Relaxed structures: P63/mmc MnAs(10-10) on Pm-3m HoRh(110)

3 cells of MnAs(10-10) on 4 of HoRh(110), with [1-21-3] along [001]; the film is strained by +4.3% and −3.1% in the plane and −0.7% along its normal. The learned potential PET-MAD placed the film on the substrate, for up to three pairs of terminations. DFT then relaxed up to 6 Å on each side of the interface, with the rest of the substrate held and the rest of the film rigid, and the same atoms of each slab alone.

The interface (24 As, 20 Ho, 24 Mn and 20 Rh atoms), relaxed in r2SCAN+rVV10:
88
Lattice="6.7485 0 0 0 9.5438 0 0 0 38.4" pbc="T T F"
Ho 0.002 4.771 7.44
Ho 3.376 4.771 7.44
Ho 0.002 9.543 7.44
Ho 3.376 9.543 7.44
Rh 1.69 2.378 7.707
Rh 5.064 2.378 7.707
Rh 1.69 7.15 7.707
Rh 5.064 7.15 7.707
Rh 1.688 4.769 9.845
Rh 5.062 4.769 9.845
Rh 1.688 9.541 9.845
Rh 5.062 9.541 9.845
Ho 0.003 2.384 9.93
Ho 3.377 2.384 9.93
Ho 0.003 7.155 9.93
Ho 3.377 7.155 9.93
Ho 0 0 12.345
Ho 3.374 0 12.345
Rh 1.687 2.386 12.345
Rh 5.061 2.386 12.345
Ho 0 4.772 12.345
Ho 3.374 4.772 12.345
Rh 1.687 7.158 12.345
Rh 5.061 7.158 12.345
Ho 3.375 7.158 14.637
Rh 5.098 0.003 14.74
Ho 0 2.387 14.728
Rh 1.652 4.771 14.74
Ho 0 7.159 14.711
Ho 3.374 2.387 14.761
Rh 5.03 4.779 14.755
Rh 1.719 9.538 14.755
Rh 5.009 2.278 17.028
Rh 1.742 2.496 17.029
Rh 5.11 7.136 17.008
Rh 1.64 7.183 17.006
Ho 3.221 4.937 17.129
Ho 3.529 9.381 17.126
Ho 0.095 0.081 17.161
Ho 6.655 4.694 17.16
As 0.003 7.158 18.914
As 1.98 1.047 19.104
As 4.774 3.726 19.104
Mn 4.544 6.332 19.86
Mn 2.211 7.985 19.859
Mn 4.426 1.485 20.032
Mn 2.329 3.288 20.034
Mn 0.075 4.798 20.296
Mn 6.68 9.518 20.297
As 2.322 5.613 21.01
As 4.433 8.703 21.011
As 0.003 2.386 21.101
As 3.378 2.386 22.214
As 5.548 5.619 22.228
As 1.207 8.697 22.228
Mn 3.397 0.006 23.226
Mn 1.128 1.574 23.238
Mn 5.627 3.198 23.239
Mn 3.358 4.766 23.225
Mn 1.119 6.337 23.214
Mn 5.637 7.979 23.214
As 5.627 0.795 24.293
As 1.128 3.977 24.293
As 3.378 7.158 24.293
As 2.253 0.795 25.365
As 4.502 3.977 25.365
As 0.003 7.158 25.365
Mn 0.003 0 26.436
Mn 4.502 1.591 26.436
Mn 2.253 3.181 26.436
Mn 0.003 4.772 26.436
Mn 4.502 6.363 26.436
Mn 2.253 7.953 26.436
As 0.003 2.386 27.507
As 2.253 5.567 27.507
As 4.502 8.748 27.507
As 3.378 2.386 28.579
As 5.627 5.567 28.579
As 1.128 8.748 28.579
Mn 3.378 0 29.65
Mn 1.128 1.591 29.65
Mn 5.627 3.181 29.65
Mn 3.378 4.772 29.65
Mn 1.128 6.363 29.65
Mn 5.627 7.953 29.65
As 5.627 0.795 30.722
As 1.128 3.977 30.722
As 3.378 7.158 30.722

The strained slab of P63/mmc MnAs(10-10) alone (24 As and 24 Mn atoms), relaxed in r2SCAN+rVV10:
48
Lattice="6.7485 0 0 0 9.5438 0 0 0 25.6" pbc="T T F"
As 2.257 0.795 7
As 4.507 3.976 7
As 0.008 7.157 7
Mn 2.298 3.149 8.048
Mn 4.547 6.33 8.048
Mn 0.048 9.512 8.048
Mn 4.466 1.623 8.05
Mn 6.716 4.804 8.05
Mn 2.217 7.985 8.05
As 0.008 2.386 8.953
As 2.257 5.567 8.953
As 4.507 8.748 8.953
As 3.381 2.386 10.233
As 5.63 5.567 10.233
As 1.132 8.748 10.233
Mn 1.123 1.599 11.188
Mn 5.639 3.173 11.187
Mn 3.373 4.78 11.188
Mn 1.141 6.354 11.187
Mn 5.622 7.961 11.188
Mn 3.39 9.535 11.187
As 5.631 0.795 12.264
As 1.132 3.976 12.264
As 3.381 7.158 12.264
As 2.257 0.795 13.336
As 4.506 3.976 13.336
As 0.007 7.158 13.336
Mn 0.007 0 14.407
Mn 4.506 1.591 14.407
Mn 2.257 3.181 14.407
Mn 0.007 4.772 14.407
Mn 4.506 6.362 14.407
Mn 2.257 7.953 14.407
As 0.007 2.386 15.479
As 2.257 5.567 15.479
As 4.506 8.748 15.479
As 3.381 2.386 16.55
As 5.631 5.567 16.55
As 1.132 8.748 16.55
Mn 3.381 0 17.621
Mn 1.132 1.591 17.621
Mn 5.631 3.181 17.621
Mn 3.381 4.772 17.621
Mn 1.132 6.362 17.621
Mn 5.631 7.953 17.621
As 5.631 0.795 18.693
As 1.132 3.976 18.693
As 3.381 7.158 18.693
